Relaxed surfaces of FeIr8 (I4/mmm)

Miller indices refer to the conventional cell with roughly a = 8.1 Å, c = 3.8 Å. A slab's termination, or an adsorbate's site, needn't be the most stable one. Unless it was free, the lattice is the bulk crystal's, which may come from another functional.

A (301) slab (5 Fe and 40 Ir atoms, net moment 12.3 μB), relaxed in r2SCAN:
45
Lattice="8.1178 0 0 4.0589 7.0307 0 0 0 23.1722" pbc="T T F"
Ir 1.351 0.768 7.217
Fe 4.059 0.8 7.222
Ir 6.767 0.768 7.217
Ir 2.728 3.144 7.229
Ir 5.39 3.144 7.229
Ir 8.118 3.137 7.217
Ir 4.059 5.436 7.199
Ir 6.757 5.46 7.217
Ir 9.479 5.46 7.217
Ir 2.723 1.563 9.369
Ir 5.394 1.563 9.369
Ir 8.118 1.557 9.386
Fe 4.059 3.9 9.388
Ir 6.754 3.903 9.378
Ir 9.481 3.903 9.378
Ir 5.403 6.241 9.367
Ir 10.833 6.241 9.367
Ir 8.118 6.265 9.387
Fe 0 0 11.586
Ir 2.683 0 11.586
Ir 5.434 0 11.586
Ir 6.765 2.345 11.593
Ir 9.47 2.345 11.593
Ir 4.059 2.353 11.57
Ir 2.707 4.686 11.58
Ir 5.411 4.686 11.58
Ir 8.118 4.678 11.602
Ir 1.344 0.79 13.805
Ir 4.059 0.766 13.786
Ir 6.774 0.79 13.805
Ir 2.695 3.128 13.794
Ir 5.423 3.128 13.794
Fe 8.118 3.131 13.784
Ir 4.059 5.474 13.786
Ir 6.782 5.467 13.803
Ir 9.453 5.467 13.803
Ir 6.787 3.887 15.943
Ir 9.449 3.887 15.943
Ir 2.698 1.571 15.955
Ir 5.42 1.571 15.955
Ir 8.118 1.595 15.974
Ir 4.059 3.894 15.955
Fe 8.118 6.231 15.95
Ir 5.41 6.263 15.955
Ir 10.826 6.263 15.955

A (211) slab (4 Fe and 32 Ir atoms, net moment 11.9 μB), relaxed in r2SCAN:
36
Lattice="6.0507 0 0 -1.8155 7.9126 0 0 0 23.9858" pbc="T T F"
Ir 2.33 1.926 7.291
Ir 1.71 4.579 7.317
Ir 1.121 7.158 7.287
Ir 0.609 0.141 8.147
Ir 0.025 2.769 8.098
Fe -0.616 5.412 8.125
Ir 4.263 0.968 8.801
Ir 3.675 3.608 8.834
Ir 3.057 6.256 8.8
Ir 1.801 1.793 9.837
Ir 1.205 4.454 9.843
Ir 0.583 7.062 9.836
Ir 5.407 2.618 10.687
Ir 4.807 5.284 10.666
Fe 4.216 7.907 10.719
Ir 3.639 0.84 11.562
Ir 3.04 3.459 11.567
Ir 2.417 6.117 11.552
Ir 1.202 1.659 12.424
Ir 0.608 4.294 12.433
Ir -0.015 6.953 12.418
Fe 4.859 2.504 13.267
Ir 4.269 5.128 13.32
Ir 3.669 7.793 13.299
Ir 3.039 0.706 14.148
Ir 1.82 5.958 14.143
Ir 2.442 3.35 14.15
Ir 0.577 1.531 15.185
Ir -0.032 4.155 15.186
Ir -0.65 6.803 15.151
Ir 4.231 2.358 15.839
Fe 3.641 5 15.86
Ir 3 7.642 15.888
Ir 2.51 0.573 16.695
Ir 1.904 3.254 16.699
Ir 1.315 5.832 16.669

A (100) slab (6 Fe and 48 Ir atoms, net moment 13.7 μB), relaxed in r2SCAN:
54
Lattice="7.6542 0 0 0 8.1178 0 0 0 26.4967" pbc="T T F"
Fe 7.651 0 7.342
Ir 7.65 2.729 7.34
Ir 7.65 5.389 7.34
Ir 1.869 1.351 8.547
Ir 1.869 6.767 8.547
Ir 5.776 1.352 8.566
Ir 1.909 4.059 8.591
Ir 5.744 4.059 8.59
Ir 5.776 6.766 8.566
Ir 3.824 0 9.751
Ir 3.825 2.71 9.78
Ir 3.825 5.408 9.78
Ir 7.653 0 9.9
Ir 7.649 2.73 9.926
Ir 7.649 5.388 9.926
Ir 1.912 1.363 11.22
Ir 5.743 1.367 11.249
Fe 1.927 4.059 11.249
Ir 1.912 6.754 11.22
Ir 5.743 6.751 11.249
Fe 5.726 4.059 11.275
Ir 3.817 0 12.53
Ir 0.011 0 12.606
Ir 3.827 2.723 12.562
Ir 7.651 2.713 12.579
Ir 3.827 5.395 12.562
Ir 7.651 5.405 12.579
Ir 1.916 1.346 13.917
Ir 5.741 1.336 13.935
Ir 1.903 4.059 13.891
Ir 1.916 6.772 13.917
Ir 5.741 6.782 13.935
Ir 5.751 4.059 13.966
Fe 3.842 0 15.222
Fe 7.641 0 15.248
Ir 3.825 2.692 15.247
Ir 3.825 5.426 15.247
Ir 0.002 2.696 15.277
Ir 0.002 5.422 15.277
Ir 1.919 1.329 16.571
Ir 1.914 4.059 16.596
Ir 1.919 6.789 16.571
Ir 5.743 1.349 16.717
Ir 5.744 4.059 16.746
Ir 5.743 6.769 16.717
Ir 0.004 0 17.906
Ir 3.824 0 17.907
Ir 3.792 2.707 17.931
Ir 3.792 5.411 17.931
Ir 0.045 2.708 17.95
Ir 0.045 5.41 17.95
Ir 1.918 1.33 19.156
Fe 1.916 4.059 19.155
Ir 1.918 6.788 19.156

A (411) slab (6 Fe and 48 Ir atoms, net moment 17.5 μB), relaxed in r2SCAN:
54
Lattice="8.1182 0 0 1.3524 8.8722 0 0 0 24.2382" pbc="T T F"
Ir 1.314 2.129 7.281
Ir 6.782 2.15 7.32
Ir 4.097 2.187 7.302
Ir 5.409 0.016 7.819
Fe 9.459 8.842 7.841
Ir 4.087 8.867 7.808
Ir 2.724 6.596 8.397
Ir 5.397 6.607 8.402
Ir 8.12 6.584 8.403
Ir 1.364 4.342 8.812
Ir 4.041 4.337 8.831
Ir 6.763 4.337 8.828
Ir 2.711 2.095 9.493
Fe 5.413 2.077 9.521
Ir 8.113 2.087 9.514
Ir 2.694 8.655 10.107
Ir 5.42 8.659 10.098
Ir 8.128 8.663 10.087
Ir 1.357 6.367 10.678
Ir 4.058 6.368 10.713
Ir 6.772 6.384 10.696
Fe 2.703 4.121 11.193
Ir 5.406 4.111 11.215
Ir 8.124 4.141 11.232
Ir 4.059 1.849 11.804
Ir 1.361 1.867 11.815
Ir 6.757 1.85 11.799
Ir 1.344 8.45 12.423
Ir 4.066 8.467 12.44
Ir 6.764 8.468 12.434
Ir 2.699 6.176 13.006
Ir 5.417 6.206 13.024
Fe 8.119 6.196 13.046
Ir 4.05 3.933 13.542
Ir 6.765 3.949 13.525
Ir 1.347 3.949 13.56
Ir 5.403 1.657 14.14
Ir 8.129 1.662 14.131
Ir 2.695 1.654 14.151
Ir 2.71 8.23 14.724
Fe 5.41 8.24 14.717
Ir 8.112 8.222 14.745
Ir 1.341 5.975 15.426
Ir 4.06 5.98 15.411
Ir 6.782 5.98 15.408
Ir 2.703 3.732 15.835
Ir 5.426 3.71 15.836
Ir 8.099 3.721 15.842
Ir 4.062 1.429 16.419
Fe 1.364 1.475 16.397
Ir 6.736 1.45 16.43
Ir 6.726 8.13 16.936
Ir 4.041 8.167 16.918
Ir 1.391 8.188 16.957
